Relaxed crystal structures

Fe2O(PO4) (I41/amd), relaxed in HSE06:
{"group": "I4_1/amd", "origin": 2, "cell": {"a": 5.347, "c": 12.524}, "sites": [["Fe", "8c", 0, 0, 0], ["P", "4b", 0, 0.25, 0.375], ["O", "4a", 0, 0.75, 0.125], ["O", "16h", 0, 0.0118, 0.3075]]}

MnFeO(PO4) (C2/c), relaxed in r2SCAN+U:
{"group": "C2/c", "cell": {"a": 7.723, "b": 7.741, "c": 7.271, "beta": 122.39}, "sites": [["Mn", "4a", 0, 0, 0], ["Fe", "4d", 0.25, 0.25, 0.5], ["P", "4e", 0, 0.6207, 0.25], ["O", "4e", 0, 0.1447, 0.25], ["O", "8f", -0.068, 0.261, -0.1304], ["O", "8f", -0.3172, -0.0035, -0.0967]]}
